Relaxed structures: I4/mcm TiSb2(101) on Fm-3m SrS(100)

4 cells of TiSb2(101) on 6 of SrS(100), with [10-1] along [011]; the film is strained by −3.5% and −4.3% in the plane and +3.7% along its normal. The learned potential PET-MAD placed the film on the substrate, for up to three pairs of terminations. DFT then relaxed up to 6 Å on each side of the interface, with the rest of the substrate held and the rest of the film rigid, and the same atoms of each slab alone.

The interface (36 S, 48 Sb, 36 Sr and 24 Ti atoms), relaxed in r2SCAN+rVV10:
144
Lattice="8.5205 0 0 0 12.7808 0 0 0 43.2" pbc="T T F"
S 0.004 0.003 6.571
S 4.264 0.003 6.571
Sr 2.134 2.133 6.617
Sr 6.394 2.133 6.617
S 0.004 4.264 6.571
S 4.264 4.264 6.571
Sr 2.134 6.393 6.617
Sr 6.394 6.393 6.617
S 0.004 8.524 6.571
S 4.264 8.524 6.571
Sr 2.134 10.653 6.617
Sr 6.394 10.653 6.617
Sr 0.005 0.004 9.559
Sr 4.265 0.004 9.559
S 2.133 2.134 9.575
S 6.393 2.134 9.575
Sr 0.005 4.264 9.559
Sr 4.265 4.264 9.559
S 2.133 6.395 9.575
S 6.393 6.395 9.575
Sr 0.005 8.524 9.559
Sr 4.265 8.524 9.559
S 2.133 10.655 9.575
S 6.393 10.655 9.575
S 0 0 12.581
S 4.26 0 12.581
Sr 2.13 2.13 12.581
Sr 6.39 2.13 12.581
S 0 4.26 12.581
S 4.26 4.26 12.581
Sr 2.13 6.39 12.581
Sr 6.39 6.39 12.581
S 0 8.521 12.581
S 4.26 8.521 12.581
Sr 2.13 10.651 12.581
Sr 6.39 10.651 12.581
Sr 0 0 15.594
Sr 4.26 0 15.594
S 2.13 2.13 15.594
S 6.39 2.13 15.594
Sr 0 4.26 15.594
Sr 4.26 4.26 15.594
S 2.13 6.39 15.594
S 6.39 6.39 15.594
Sr 0 8.521 15.594
Sr 4.26 8.521 15.594
S 2.13 10.651 15.594
S 6.39 10.651 15.594
S 4.295 8.531 18.536
S 8.518 0.01 18.576
Sr 2.155 2.112 18.628
Sr 6.376 2.154 18.555
S 0.064 4.259 18.576
Sr 2.139 6.42 18.636
Sr 6.398 6.37 18.608
S 8.504 8.527 18.618
Sr 2.126 10.657 18.564
Sr 6.41 10.661 18.59
S 4.28 12.777 18.601
S 4.212 4.267 18.66
S 6.424 2.16 21.413
Sr 4.275 8.567 21.443
S 2.162 10.656 21.431
Sr 8.502 0.034 21.537
Sr 8.502 4.23 21.513
S 6.422 6.358 21.54
Sr 0.025 8.545 21.648
Sr 4.295 12.756 21.611
Sr 4.282 4.293 21.748
S 2.193 6.546 21.785
S 2.136 2.015 21.944
S 6.421 10.677 21.874
Sb 4.922 2.01 24.433
Ti 6.615 10.587 24.442
Ti 2.351 1.16 24.515
Sb 0.644 11.603 24.47
Sb 0.559 5.159 24.562
Ti 2.359 7.27 24.606
Sb 4.866 8.359 24.554
Ti 6.606 4.187 24.934
Sb 4.026 11.729 25.042
Sb 8.317 8.469 25.112
Sb 8.292 2.081 25.15
Sb 4.049 5.254 25.235
Sb 2.39 9.672 26.324
Sb 6.635 0.052 26.377
Sb 2.38 3.273 26.465
Sb 6.672 6.516 26.507
Ti 8.294 10.658 27.037
Ti 4.028 1.065 27.05
Ti 8.305 4.264 27.143
Ti 4.04 7.481 27.099
Sb 1.467 0.039 27.428
Sb 5.722 3.219 27.504
Sb 1.478 6.456 27.474
Sb 5.732 9.655 27.458
Sb 4.245 11.603 28.847
Sb 8.509 1.993 28.86
Sb 4.249 5.21 28.871
Sb 8.518 8.416 28.857
Ti 5.921 0.991 29.299
Ti 1.667 4.19 29.299
Ti 5.93 7.397 29.295
Ti 1.67 10.586 29.286
Sb 3.33 2.011 29.753
Sb 7.59 5.206 29.753
Sb 3.33 8.402 29.753
Sb 7.59 11.597 29.753
Sb 1.817 0.046 31.099
Sb 6.077 3.241 31.099
Sb 1.817 6.436 31.099
Sb 6.077 9.632 31.099
Ti 7.77 1.076 31.531
Ti 3.51 4.272 31.531
Ti 7.77 7.467 31.531
Ti 3.51 10.662 31.531
Sb 5.186 0.066 32.036
Sb 0.926 3.261 32.036
Sb 5.186 6.456 32.036
Sb 0.926 9.651 32.036
Sb 3.638 2.061 33.306
Sb 7.898 5.256 33.306
Sb 3.638 8.451 33.306
Sb 7.898 11.647 33.306
Ti 1.088 1.008 33.826
Ti 5.348 4.203 33.826
Ti 1.088 7.398 33.826
Ti 5.348 10.593 33.826
Sb 7.03 2.014 34.403
Sb 2.77 5.209 34.403
Sb 7.03 8.404 34.403
Sb 2.77 11.599 34.403
Sb 5.356 0.041 35.863
Sb 1.096 3.236 35.863
Sb 5.356 6.431 35.863
Sb 1.096 9.627 35.863
Ti 2.971 1.361 35.957
Ti 7.231 4.556 35.957
Ti 2.971 7.751 35.957
Ti 7.231 10.946 35.957
Sb 0.777 0.016 36.698
Sb 5.037 3.212 36.698
Sb 0.777 6.407 36.698
Sb 5.037 9.602 36.698

The strained slab of I4/mcm TiSb2(101) alone (48 Sb and 24 Ti atoms), relaxed in r2SCAN+rVV10:
72
Lattice="8.5205 0 0 0 12.7808 0 0 0 25.6" pbc="T T F"
Sb 4.475 2.028 6.534
Sb 0.215 5.223 6.535
Sb 4.475 8.419 6.535
Sb 0.215 11.614 6.535
Ti 2.218 0.775 7.272
Ti 6.478 3.97 7.272
Ti 2.218 7.165 7.272
Ti 6.479 10.36 7.272
Sb 8.311 2.039 7.428
Sb 4.05 5.234 7.428
Sb 8.311 8.43 7.428
Sb 4.051 11.625 7.427
Sb 6.658 0.027 8.801
Sb 2.397 3.222 8.801
Sb 6.658 6.417 8.8
Sb 2.397 9.613 8.8
Ti 4.106 1.075 9.415
Ti 8.366 4.271 9.415
Ti 4.106 7.466 9.415
Ti 8.366 10.661 9.415
Sb 1.543 0.014 9.915
Sb 5.803 3.209 9.915
Sb 1.543 6.404 9.915
Sb 5.803 9.6 9.915
Sb 0.007 1.998 11.212
Sb 4.267 5.193 11.212
Sb 0.007 8.388 11.212
Sb 4.267 11.583 11.212
Ti 5.945 0.98 11.705
Ti 1.685 4.175 11.705
Ti 5.945 7.371 11.705
Ti 1.685 10.566 11.705
Sb 3.362 2.01 12.138
Sb 7.622 5.205 12.138
Sb 3.362 8.4 12.138
Sb 7.622 11.595 12.138
Sb 1.849 0.044 13.483
Sb 6.109 3.24 13.483
Sb 1.849 6.435 13.483
Sb 6.109 9.63 13.483
Ti 7.802 1.075 13.915
Ti 3.542 4.27 13.915
Ti 7.802 7.465 13.915
Ti 3.542 10.66 13.915
Sb 5.218 0.064 14.421
Sb 0.958 3.259 14.421
Sb 5.218 6.455 14.421
Sb 0.958 9.65 14.421
Sb 3.67 2.06 15.691
Sb 7.93 5.255 15.691
Sb 3.67 8.45 15.691
Sb 7.93 11.645 15.691
Ti 1.12 1.006 16.21
Ti 5.38 4.201 16.21
Ti 1.12 7.396 16.21
Ti 5.38 10.592 16.21
Sb 7.062 2.012 16.788
Sb 2.802 5.207 16.788
Sb 7.062 8.402 16.788
Sb 2.802 11.598 16.788
Sb 5.388 0.04 18.248
Sb 1.127 3.235 18.248
Sb 5.388 6.43 18.248
Sb 1.127 9.625 18.248
Ti 3.003 1.359 18.342
Ti 7.263 4.554 18.342
Ti 3.003 7.749 18.342
Ti 7.263 10.945 18.342
Sb 0.809 0.015 19.082
Sb 5.069 3.21 19.082
Sb 0.809 6.405 19.082
Sb 5.069 9.6 19.082
